Relaxed structures: amorphous SiO2/HfO2 with an oxide layer of 75% Tb and 25% Po

Each slab has the added oxide between SiO2 below and HfO2 above. Learned potentials melted, quenched and relaxed it. DFT then relaxed only its middle, for up to 12 steps.

A slab (Hf24O109Po2Si24Tb6), relaxed in r2SCAN:
165
Lattice="10.5 0 0 0 10.5 0 0 0 30" pbc="T T F"
O 2.996 5.014 5.367
O 5.246 6.572 5.708
O 5.366 3.873 5.768
Si 4.455 5.193 6.07
O 0.257 4.085 6.332
O 7.318 8.254 6.303
Si 1.819 4.564 6.435
O 7.016 1.911 6.507
O 10.146 8.079 6.657
Si 5.887 7.631 6.793
O 3.101 0.407 6.888
Si 5.922 2.995 7.028
O 2.465 3.141 6.956
O 4.772 8.794 7.046
O 1.563 6.036 7.098
Si 8.675 8.676 7.141
O 8.685 10.321 7.189
Si 8.118 1.306 7.541
Si 0.922 7.451 7.537
O 2.119 8.527 7.475
Si 3.167 1.871 7.636
Si 3.418 9.474 7.622
O 9.255 2.443 7.652
O 4.248 5.209 7.728
O 4.739 2.2 7.785
Si 10.026 3.853 7.785
O 6.521 4.073 8.119
O 9.201 5.213 8.186
O 6.17 6.789 8.166
Si 5.619 5.339 8.639
O 8.483 7.932 8.566
O 0.644 3.569 8.939
O 7.323 1.287 8.956
O 0.328 7.123 9.031
O 2.486 1.594 9.092
Si 9.276 6.598 9.085
O 3.622 9.763 9.224
Si 2.62 0.25 10.056
O 5.366 5.358 10.2
O 1.149 10.08 10.312
O 9.145 0.548 10.41
Si 7.939 1.621 10.414
O 8.554 6.229 10.441
Si 1.078 3.362 10.52
O 8.497 3.106 10.777
O 2.613 3.808 10.819
O 4.421 7.748 11.077
Si 0.038 0.394 11.186
O 0.742 1.884 11.205
O 3.348 0.368 11.501
O 6.824 1.35 11.531
O 0.156 4.336 11.459
Si 5.083 6.344 11.463
O 4.983 3.068 11.827
Po 5.172 9.582 11.833
Si 8.128 6.478 11.966
Si 9.242 3.826 12.06
Si 3.595 3.861 12.134
O 6.539 6.731 12.102
O 4.138 5.412 12.427
O 9.068 7.637 12.545
O 10.104 10.083 12.542
Si 5.965 2.131 12.694
O 8.449 5.082 12.687
O 7.343 9.538 12.88
Si 8.889 9.133 13.173
O 9.376 2.848 13.341
O 2.914 3.188 13.405
O 5.24 0.935 13.457
O 4.375 9.119 13.538
O 6.842 2.982 13.757
Tb 2.962 0.683 13.886
O 0.992 1.432 14.422
Si 8.253 2.648 14.54
O 9.027 9.013 14.79
O 5.7 7.246 14.879
Tb 6.389 9.366 14.993
O 2.755 5.835 15.093
O 8.336 1.189 15.163
Tb 1.639 3.332 15.284
Po 4.746 5.587 15.266
O 2.425 9.707 15.584
O 8.533 3.824 15.659
Tb 10.304 0.427 15.925
O 3.247 1.938 15.869
O 5.165 10.28 16.489
Tb 2.237 7.57 16.6
Tb 9.046 7.573 16.683
O 0.344 6.132 16.772
O 0.508 2.383 16.907
Hf 3.288 0.313 16.996
O 7.147 8.68 17.045
O 0.302 8.97 17.024
O 4.328 6.221 17.138
Si 8.023 4.1 17.186
O 7.24 5.543 17.228
O 7.029 2.93 17.66
O 3.591 8.861 18.107
O 9.251 4.191 18.323
Hf 5.734 9.363 18.272
O 1.843 0.523 18.507
O 9.799 0.543 18.608
O 4.457 0.802 18.702
O 4.649 3.845 18.74
Hf 5.657 5.698 18.685
Hf 0.31 5.82 18.773
O 9.625 7.523 18.802
Hf 0.656 2.21 18.878
O 1.783 7.201 18.939
O 1.617 4.2 18.981
Hf 5.898 2.175 19.146
Hf 0.381 9.13 19.108
O 6.922 0.217 19.2
O 5.496 7.582 19.238
O 6.921 5.11 20.044
Hf 3.493 7.83 20.058
Hf 8.584 0.656 20.244
Hf 3.251 3.896 20.222
Hf 3.152 0.474 20.299
O 2.067 2.197 20.396
Hf 8.526 4.117 20.355
O 4.029 5.82 20.412
O 1.992 9.29 20.424
O 7.365 2.381 20.457
O 9.866 2.352 20.553
O 10.004 5.48 20.646
O 4.573 9.473 20.701
O 9.73 9.541 20.706
O 4.573 2.312 20.765
O 3.38 0.597 22.374
O 8.631 0.597 22.363
O 3.381 4.076 22.372
O 8.631 4.075 22.364
O 3.393 7.586 22.369
O 8.644 7.586 22.359
O 0.661 0.588 22.569
O 5.909 0.588 22.568
O 0.661 4.081 22.57
O 5.91 4.081 22.568
O 0.671 7.584 22.56
O 5.92 7.585 22.556
Hf 10.057 5.832 22.846
Hf 10.057 9.335 22.844
Hf 4.793 2.335 22.86
Hf 10.044 2.334 22.853
Hf 4.805 5.834 22.85
Hf 4.804 9.335 22.852
Hf 7.394 7.584 23.944
Hf 2.134 0.585 23.96
Hf 7.387 0.586 23.952
Hf 2.136 4.081 23.959
Hf 7.388 4.081 23.952
Hf 2.142 7.583 23.953
O 3.43 2.337 24.341
O 8.681 2.335 24.332
O 3.439 5.833 24.323
O 8.689 5.833 24.315
O 3.438 9.337 24.324
O 8.689 9.337 24.313
O 0.987 2.334 24.382
O 6.239 2.335 24.381
O 0.998 5.837 24.377
O 6.249 5.839 24.373
O 0.997 9.331 24.376
O 6.25 9.332 24.374

A slab (Hf24O109Po2Si24Tb6), relaxed in r2SCAN:
165
Lattice="10.5 0 0 0 10.5 0 0 0 29" pbc="T T F"
O 10.183 8.895 5.024
O 0.717 1.18 5.248
O 9.416 6.224 5.296
O 10.373 3.712 5.373
O 7.665 4.291 5.645
O 4.187 0.811 5.742
Si 0.645 10.102 5.72
O 5.076 3.48 5.787
Si 9.2 7.764 5.79
O 7.568 8.087 5.844
O 2.51 2.918 5.924
Si 9.216 4.729 5.949
O 2.205 9.547 5.875
Si 0.905 2.618 6.05
O 4.89 8.663 6.197
Si 3.995 2.358 6.316
Si 6.223 4.49 6.393
O 5.842 6.102 6.355
Si 3.746 9.859 6.416
Si 6.169 7.696 6.653
O 10.27 10.38 7.053
O 9.73 7.758 7.325
O 9.373 4.705 7.579
O 0.59 2.769 7.67
O 4.166 2.169 7.937
O 6.368 3.982 7.921
O 3.679 10.112 8.036
Si 9.988 9.17 8.067
O 6.127 0.39 8.218
O 6.428 7.874 8.277
Si 10.389 3.931 8.592
Si 4.596 0.791 8.699
O 0.977 9.071 8.687
O 8.571 9.499 8.744
Si 6.908 9.447 8.817
Si 6.72 4.646 9.341
O 1.146 4.722 9.277
O 7.883 5.774 9.427
O 5.408 5.376 9.846
O 9.625 3.339 9.895
O 4.271 1.087 10.233
O 7.08 3.43 10.359
Si 1.076 9.167 10.37
O 6.447 9.385 10.354
O 1.971 0.003 10.699
Si 1.92 4.402 10.674
O 3.2 5.338 10.798
O 2.217 2.789 10.936
Po 8.843 6.788 11.022
O 1.629 7.715 10.959
Si 2.904 1.266 11.096
Si 8.517 3.527 11.081
O 10.153 9.327 11.105
Si 4.672 5.833 11.175
O 4.858 7.437 11.318
Si 5.995 8.534 11.662
O 8.679 4.958 11.887
O 1.046 5.126 11.879
O 7.42 7.8 12.146
O 8.64 2.346 12.154
Si 1.27 6.767 12.284
O 5.171 5.109 12.533
O 3.423 1.125 12.617
O 5.342 9.623 12.648
O 10.214 7.142 12.722
O 0.245 1.058 13.225
Tb 9.933 9.392 13.375
Si 4.392 0.119 13.509
Si 9.273 1.71 13.494
O 2.26 7.017 13.472
Po 1.204 3.19 14.031
O 8.395 0.478 14.051
Si 5.266 5.531 14.105
O 5.603 7.113 14.315
O 5.257 1.025 14.507
O 9.656 2.94 14.541
O 3.388 9.879 14.549
O 3.903 5.26 14.979
O 6.358 4.836 15.064
Tb 3.473 7.673 15.21
O 0.136 8.567 15.216
O 1.124 4.705 15.325
O 1.926 2.236 15.589
O 8.752 6.011 15.647
Tb 6.989 0.422 15.885
Hf 3.674 1.034 16.147
Hf 0.163 6.464 16.075
Hf 6.969 6.773 16.13
O 6.96 8.748 16.155
O 4.628 2.762 16.333
Hf 4.841 4.57 16.785
O 1.943 7.359 16.75
Tb 8.633 3.837 16.853
O 4.834 7.056 16.983
O 5.026 10.408 16.999
O 7.372 2.122 17.086
Hf 0.602 9.216 17.128
O 2.292 10.294 17.09
Hf 1.49 3.626 17.361
O 6.756 5.012 17.439
O 0.063 5.057 17.527
O 9.953 7.582 17.608
O 9.495 10.355 17.557
O 10.366 2.48 17.673
O 3.151 4.75 17.922
Hf 5.768 8.757 18.046
O 2.941 1.945 18.07
O 7.073 7.251 18.268
O 7.061 10.261 18.589
Si 8.66 10.221 18.941
Tb 3.052 6.974 18.999
O 1.368 8.871 19.033
O 4.126 8.94 19.144
Hf 2.77 10.491 19.121
Tb 6.663 2.008 19.199
O 8.35 3.674 19.228
O 5.296 3.768 19.175
Hf 6.767 5.553 19.427
O 1.452 3.603 19.482
Hf 10.131 7.354 19.622
Hf 10.129 2.724 19.654
Hf 3.469 3.032 19.703
O 9.032 8.999 19.838
O 8.746 1.093 19.886
O 4.536 1.216 19.951
O 4.995 6.248 20.009
O 1.385 1.038 20.091
O 8.573 6.171 20.107
O 1.3 6.329 20.078
O 3.184 2.36 21.701
O 6.683 2.358 21.701
O 10.19 2.362 21.703
O 3.182 7.61 21.699
O 6.687 7.607 21.697
O 10.194 7.612 21.7
O 3.18 5.082 21.898
O 6.683 5.08 21.894
O 10.184 5.083 21.894
O 3.185 10.333 21.9
O 6.684 10.33 21.895
O 10.186 10.333 21.899
Hf 1.435 0.948 22.187
Hf 4.933 0.946 22.186
Hf 8.433 0.945 22.186
Hf 1.433 6.2 22.183
Hf 4.931 6.195 22.179
Hf 8.432 6.195 22.182
Hf 3.18 3.61 23.286
Hf 6.68 3.609 23.286
Hf 10.183 3.612 23.286
Hf 3.184 8.859 23.286
Hf 6.684 8.856 23.284
Hf 10.187 8.861 23.288
O 1.433 2.318 23.659
O 4.932 2.313 23.659
O 8.429 2.313 23.657
O 1.429 4.76 23.713
O 4.932 4.754 23.707
O 8.432 4.756 23.709
O 1.434 7.566 23.66
O 4.935 7.561 23.653
O 8.434 7.563 23.653
O 1.436 10.008 23.716
O 4.936 10.003 23.711
O 8.432 10.005 23.712

A slab (Hf24O109Po2Si24Tb6), relaxed in r2SCAN:
165
Lattice="10.5 0 0 0 10.5 0 0 0 29" pbc="T T F"
O 1.71 0.561 5.14
O 2.025 3.406 5.267
O 2.77 6.049 5.529
O 9.518 6.581 5.519
O 8.828 3.955 5.578
O 4.935 7.755 5.643
O 2.35 8.626 5.647
O 10.242 9.147 5.613
Si 1.447 2 5.86
O 10.325 1.927 5.983
Si 1.227 9.735 5.983
O 7.623 1.511 6.088
Si 3.375 7.465 6.098
Si 2.111 4.739 6.243
O 7.717 8.217 6.194
Si 9.323 7.994 6.302
Si 8.882 2.516 6.355
Si 9.522 5.212 6.362
Si 6.15 8.318 6.614
O 0.576 4.932 6.742
O 5.924 9.937 6.706
Si 6.875 0.625 7.254
O 2.175 1.933 7.318
O 3.033 4.495 7.539
O 1.116 10.161 7.572
O 8.635 5.38 7.729
O 3.365 7.484 7.723
O 9.944 7.774 7.808
O 8.842 2.826 7.953
O 5.944 7.46 7.994
O 8.086 10.448 8.099
O 5.98 1.523 8.246
Si 1.67 0.915 8.47
Si 8.258 4.146 8.705
Si 4.543 7.228 8.812
O 6.67 3.954 8.928
Si 3.411 4.446 9.092
O 4.249 3.106 9.349
Si 10.403 8.141 9.303
O 2.739 0.033 9.361
Si 5.784 2.67 9.363
O 4.318 5.753 9.439
O 0.919 1.861 9.562
Si 8.492 10.262 9.641
O 1.478 8.104 9.693
O 10.025 9.702 9.675
O 4.163 8.336 9.938
O 2.086 4.273 10.019
O 8.927 4.364 10.154
Si 2.739 9.109 10.154
O 9.443 7.238 10.274
O 7.617 9.098 10.338
O 8.492 1.097 10.513
Si 1.445 2.926 10.703
O 6.14 2.154 10.836
Si 8.223 7.842 11.198
O 2.603 2.195 11.574
O 6.883 7.001 11.557
Si 7.459 1.673 11.669
O 0.26 3.383 11.685
Si 9.26 4.081 11.741
O 2.495 9.375 11.731
O 8.216 2.956 12.282
Po 0.099 9.657 12.503
O 9.004 8.34 12.558
O 7.122 0.564 12.727
O 9.204 5.313 12.744
O 4.728 5.901 12.753
Si 5.787 7.178 12.763
O 4.924 8.537 12.863
Si 3.123 1.85 13.07
O 4.218 0.642 13.224
Hf 3.242 9.286 13.674
O 1.868 1.059 13.817
O 3.576 3.221 13.837
O 1.208 8.583 13.765
O 9.664 0.196 13.892
Po 3.051 5.415 13.873
O 6.674 7.177 14.143
Tb 6.109 0.397 14.558
O 3.257 7.391 14.722
Tb 8.838 6.03 14.798
O 6.468 2.399 15.281
O 0.611 6.129 15.254
Si 9.447 10.121 15.403
O 4.194 5.26 15.494
O 9.7 8.537 15.581
Hf 5.401 6.97 15.749
O 8.08 0.36 15.842
Hf 1.92 1.393 15.85
O 5.183 9.092 15.813
O 2.553 9.598 15.751
O 3.97 1.291 15.899
O 9.179 3.935 15.885
O 6.855 5.467 15.953
Hf 1.253 7.875 16.007
O 0.177 0.314 16.242
O 1.859 3.274 16.235
Tb 4.749 3.305 16.326
Hf 8.058 2.465 16.479
Tb 0.464 4.757 17.208
Hf 4.08 10.153 17.204
O 9.087 6.436 17.289
O 2.103 6.492 17.392
O 5.872 6.953 17.652
O 6.685 3.35 17.8
O 2.251 0.842 17.888
O 9.436 1.749 17.867
Hf 7.458 5.479 17.907
O 5.718 0.53 17.999
O 0.909 8.631 18.053
Hf 0.059 0.002 18.335
O 4.117 3.14 18.51
O 3.731 8.851 18.659
O 8.947 4.37 18.777
O 9.006 9.588 18.924
O 0.975 3.529 19.086
Hf 2.433 7.309 19.192
Hf 5.82 2.017 19.312
Tb 9.486 7.546 19.255
Hf 2.513 2.273 19.379
Tb 5.696 8.072 19.487
Hf 9.556 2.747 19.59
O 7.492 6.586 19.73
O 0.769 6.481 19.949
O 4.131 6.56 19.946
O 0.605 1.112 19.952
O 7.694 1.668 19.968
O 4.131 1.133 20.058
O 2.403 2.455 21.608
O 5.903 2.463 21.613
O 9.397 2.459 21.602
O 2.412 7.704 21.603
O 5.918 7.711 21.607
O 9.402 7.705 21.598
O 2.408 5.176 21.804
O 5.907 5.183 21.81
O 9.407 5.177 21.799
O 2.41 10.428 21.795
O 5.908 10.432 21.802
O 9.405 10.432 21.792
Hf 0.656 1.044 22.081
Hf 4.159 1.047 22.093
Hf 7.656 1.051 22.087
Hf 0.657 6.29 22.085
Hf 4.159 6.295 22.092
Hf 7.66 6.298 22.089
Hf 2.404 3.706 23.195
Hf 5.905 3.712 23.2
Hf 9.404 3.707 23.191
Hf 2.41 8.958 23.186
Hf 5.913 8.96 23.192
Hf 9.408 8.959 23.182
O 0.649 2.41 23.556
O 4.151 2.413 23.569
O 7.656 2.417 23.565
O 0.655 4.853 23.619
O 4.152 4.856 23.624
O 7.657 4.861 23.62
O 0.658 7.662 23.551
O 4.163 7.663 23.562
O 7.668 7.667 23.564
O 0.659 10.104 23.606
O 4.158 10.104 23.616
O 7.661 10.11 23.613

A slab (Hf24O109Po2Si24Tb6), relaxed in r2SCAN:
165
Lattice="10.5 0 0 0 10.5 0 0 0 29" pbc="T T F"
O 8.546 9.016 5.035
O 9.991 1.163 5.232
O 8.214 6.169 5.265
O 1.482 3.083 5.661
O 9.409 3.753 5.678
Si 7.879 7.685 5.799
Si 9.007 10.452 5.787
O 6.736 4.058 5.861
O 2.165 5.665 5.944
O 7.59 0.715 6.004
Si 10.462 2.546 6.021
O 6.249 7.796 5.954
Si 8.198 4.75 6.108
O 3.49 7.952 6.248
O 4.088 3.887 6.281
Si 2.477 4.132 6.429
O 5.176 10.099 6.47
Si 4.969 8.501 6.692
Si 2.273 7.023 6.842
Si 5.566 3.624 6.909
O 0.841 7.789 6.891
Si 6.334 0.602 7.022
O 9.816 9.944 7.112
O 5.664 2.043 7.222
O 8.616 7.689 7.236
O 10.492 2.224 7.604
Si 10.016 8.405 7.613
O 8.33 4.993 7.725
O 2.137 4.033 8.014
O 5.89 4.426 8.308
O 4.992 8.235 8.281
O 6.987 0.029 8.387
O 2.608 6.528 8.367
Si 7.31 4.896 8.989
Si 10.462 1.498 9.083
Si 2.211 5.17 9.175
O 10.475 8.462 9.175
O 6.987 6.504 9.253
O 1.034 0.322 9.495
O 9.046 0.865 9.605
Si 4.304 8.864 9.622
O 2.695 8.777 9.667
Si 7.695 0.022 9.821
O 4.592 10.459 9.776
O 0.824 5.582 9.861
O 0.241 2.835 9.972
Si 1.158 9.249 10.04
O 7.737 8.942 10.208
O 3.233 4.599 10.341
Si 6.804 7.619 10.399
O 7.669 4.356 10.461
O 4.746 2.453 10.65
O 5.251 8.066 10.711
O 6.789 0.763 10.985
Si 5.111 0.896 10.988
Si 3.543 3.315 11.295
O 2.261 2.33 11.52
Si 0.741 2.906 11.494
O 0.959 8.821 11.578
Po 0.023 6.147 11.724
O 7.404 6.826 11.693
Si 7.511 5.216 11.878
O 0.945 4.364 12.2
O 10.127 2.06 12.288
O 4.678 0.479 12.453
O 6.275 4.74 12.738
O 8.909 4.993 12.653
O 9.314 9.871 12.815
O 3.913 3.737 12.852
Si 9.924 0.783 13.254
O 0.819 6.768 13.47
Tb 6.586 0.43 13.654
Si 5.331 3.869 13.739
Hf 0.502 8.793 13.774
O 0.898 0.43 13.851
O 6.137 2.522 14.048
O 8.829 1.317 14.336
Po 8.758 3.634 14.71
Tb 2.919 0.433 14.935
Tb 2.449 4.406 14.866
O 0.218 4.002 14.975
O 4.834 4.705 15.014
O 4.918 10.223 14.99
O 1.981 8.873 15.122
O 5.735 7.764 15.508
O 9.966 8.891 15.483
O 7.245 9.898 15.523
O 2.821 2.494 15.815
O 8.363 5.316 15.784
Si 5.808 9.269 15.994
Tb 8.934 0.338 16.405
Tb 6.287 5.974 16.477
O 8.781 2.708 16.601
O 2.067 5.59 16.622
Tb 10.335 5.165 16.965
Hf 0.907 8.695 16.964
O 2.574 0.172 17.143
O 5.444 9.629 17.546
O 10.261 7.223 17.808
O 0.089 10.33 17.797
Hf 2.671 2.181 17.87
O 1.03 3.368 17.854
O 4.781 6.661 17.905
O 7.351 7.26 18.034
O 2.519 7.931 18.001
O 7.62 0.809 18.084
O 6.443 4.001 18.221
O 3.701 3.847 18.313
Hf 3.009 5.898 18.39
Hf 8.066 2.844 18.529
Hf 3.427 9.619 18.724
O 9.343 4.539 18.826
O 4.368 1.196 18.94
Hf 6.204 0.131 19.327
Hf 8.835 7.343 19.395
O 9.627 2.005 19.62
Hf 5.865 7.195 19.552
Hf 0.427 3.631 19.75
Hf 5.153 3.657 19.708
Hf 0.099 0.151 19.861
O 1.76 2.011 19.913
O 1.684 5.347 19.871
O 4.858 9 19.913
O 1.916 9.632 19.947
O 6.727 2.12 20.046
O 7.311 8.906 19.987
O 9.873 8.92 19.958
O 4.717 5.525 20.052
O 7.419 5.934 20.127
O 3.532 0.295 21.645
O 3.531 3.799 21.646
O 3.533 7.298 21.645
O 8.784 0.298 21.654
O 8.781 3.801 21.654
O 8.784 7.297 21.652
O 1.004 0.303 21.844
O 6.256 0.305 21.844
O 1.003 3.802 21.842
O 6.256 3.804 21.845
O 1.005 7.302 21.843
O 6.257 7.304 21.846
Hf 2.119 2.053 22.129
Hf 7.371 2.054 22.136
Hf 2.12 5.552 22.13
Hf 7.371 5.553 22.138
Hf 2.121 9.052 22.13
Hf 7.372 9.053 22.137
Hf 4.783 0.301 23.23
Hf 10.036 0.302 23.237
Hf 4.784 3.802 23.231
Hf 10.036 3.802 23.236
Hf 4.784 7.302 23.231
Hf 10.036 7.301 23.236
O 3.489 2.05 23.6
O 8.74 2.054 23.609
O 3.491 5.554 23.601
O 8.741 5.554 23.612
O 3.49 9.05 23.603
O 8.742 9.049 23.61
O 0.682 2.053 23.657
O 5.93 2.053 23.658
O 0.684 5.551 23.656
O 5.931 5.552 23.659
O 0.683 9.053 23.656
O 5.93 9.055 23.658

A slab (Hf24O109Po2Si24Tb6), relaxed in r2SCAN:
165
Lattice="10.5 0 0 0 10.5 0 0 0 29" pbc="T T F"
O 1.194 2.421 5.138
O 9.444 0.815 5.498
O 1.853 4.984 5.521
O 3.773 2.955 5.563
O 1.628 7.661 5.616
O 3.962 6.274 5.842
O 5.391 8.342 5.772
O 7.312 9.922 5.797
O 5.031 0.62 5.912
Si 2.246 3.444 5.856
O 1.341 10.381 5.917
Si 0.433 1.247 5.96
O 9.752 8.802 6.087
Si 2.404 6.354 6.211
O 6.418 5.698 6.343
Si 8.786 10.09 6.35
Si 0.856 8.887 6.354
Si 5.823 9.786 6.386
Si 4.861 2.137 6.471
O 6.269 3.005 6.482
Si 5.295 6.881 6.486
Si 6.443 4.4 7.335
O 0.125 1.775 7.463
O 2.088 3.343 7.455
O 2.34 6.485 7.84
O 4.353 1.982 8.022
O 1.108 8.76 7.952
O 5.719 9.681 8.014
O 8.699 10.322 7.965
O 5.27 7.155 8.088
O 5.158 4.375 8.331
Si 0.986 2.712 8.443
O 7.704 4.504 8.366
Si 1.553 7.498 8.854
Si 5.941 8.342 8.943
Si 4.594 3.093 9.134
O 0.121 3.906 9.091
O 7.516 8.317 9.215
O 0.229 6.683 9.257
Si 8.412 9.682 9.419
O 1.46 1.785 9.651
O 5.74 2.469 10.043
O 3.31 3.506 9.988
Si 0.203 5.247 9.964
Si 7.9 4.394 10.052
O 2.491 8.023 10.059
O 7.422 0.257 10.224
O 3.959 5.929 10.366
O 5.12 8.378 10.374
O 9.611 9.227 10.367
O 8.112 2.842 10.608
O 9.234 5.165 10.618
Si 6.911 1.724 10.838
Si 3.802 7.462 10.846
Si 3.041 4.736 10.988
O 1.474 5.199 10.957
O 6.878 5.121 11.13
Si 1.52 1.543 11.261
O 0.398 0.483 11.587
O 3.004 0.929 11.552
Si 10.161 9.598 11.899
O 7.614 7.606 11.979
O 1.153 2.789 12.239
O 6.333 1.313 12.261
Tb 6.598 9.503 12.291
Si 7.41 6.105 12.385
O 3.729 7.368 12.448
O 3.52 4.359 12.457
O 0.637 8.57 12.626
O 8.858 10.131 12.743
Po 9.753 3.605 13.114
O 8.651 5.5 13.325
Po 3.84 1.169 13.418
O 4.539 9.777 13.397
O 6.299 6.112 13.624
Hf 4.365 5.564 13.768
O 8.326 2.437 13.98
Tb 2.407 8.496 13.982
O 6.95 9.844 14.341
O 2.288 0.278 14.359
Hf 8.697 0.424 14.675
O 0.084 4.055 14.921
O 3.152 6.428 14.972
O 4.632 4.178 15.117
Tb 7.984 6.462 15.447
O 9.533 9.292 15.354
O 10.394 1.425 15.51
Tb 6.38 2.888 15.529
O 4.703 1.106 15.685
O 1.271 7.953 15.794
Hf 5.656 9.726 15.85
Si 0.544 2.822 15.95
O 2.189 2.808 15.926
O 7.396 0.897 16.214
O 3.691 9.042 16.238
O 7.644 4.56 16.289
O 6.811 8.084 16.298
Si 10.417 8.517 16.409
Tb 2.684 0.709 16.535
Tb 2.858 4.934 16.608
O 9.395 7.395 17.027
O 0.312 3.209 17.495
O 0.659 9.474 17.587
O 6.228 2.815 17.678
Hf 2.477 8.275 17.848
O 1.582 6.45 17.94
O 6.008 9.866 17.892
O 4.248 5.314 18.102
O 6.898 6.354 18.211
Hf 7.198 1.162 18.312
Hf 7.61 8.268 18.282
Hf 7.457 4.346 18.363
O 8.615 10.154 18.507
O 3.149 10.292 18.552
O 8.469 2.534 19.022
O 9.273 4.948 19.001
O 3.946 7.901 19.136
Hf 10.375 3.048 19.447
Hf 5.245 6.276 19.437
Hf 0.13 6.362 19.401
O 9.191 7.917 19.542
Hf 10.308 9.748 19.523
Hf 4.804 9.782 19.561
O 0.597 1.133 19.818
O 6.112 0.866 19.947
O 1.208 8.231 19.872
O 6.313 8.217 19.924
O 1.077 4.604 20.008
O 6.328 4.641 20.001
O 5.054 2.857 21.616
O 10.304 2.858 21.615
O 5.053 6.359 21.615
O 10.303 6.36 21.614
O 5.053 9.857 21.614
O 10.303 9.86 21.613
O 2.332 2.851 21.811
O 7.582 2.852 21.812
O 2.332 6.349 21.81
O 7.582 6.35 21.813
O 2.332 9.851 21.81
O 7.582 9.851 21.81
Hf 1.218 1.101 22.099
Hf 6.468 1.1 22.098
Hf 1.219 4.601 22.099
Hf 6.469 4.602 22.1
Hf 1.219 8.101 22.097
Hf 6.469 8.101 22.099
Hf 3.804 2.85 23.201
Hf 9.056 2.851 23.201
Hf 3.804 6.35 23.2
Hf 9.055 6.351 23.199
Hf 3.805 9.849 23.199
Hf 9.055 9.851 23.199
O 2.66 1.1 23.625
O 5.1 1.102 23.571
O 7.91 1.101 23.623
O 10.35 1.106 23.573
O 2.659 4.599 23.625
O 5.099 4.605 23.572
O 7.91 4.601 23.628
O 10.35 4.606 23.569
O 2.659 8.099 23.623
O 5.1 8.105 23.572
O 7.91 8.101 23.624
O 10.351 8.106 23.57
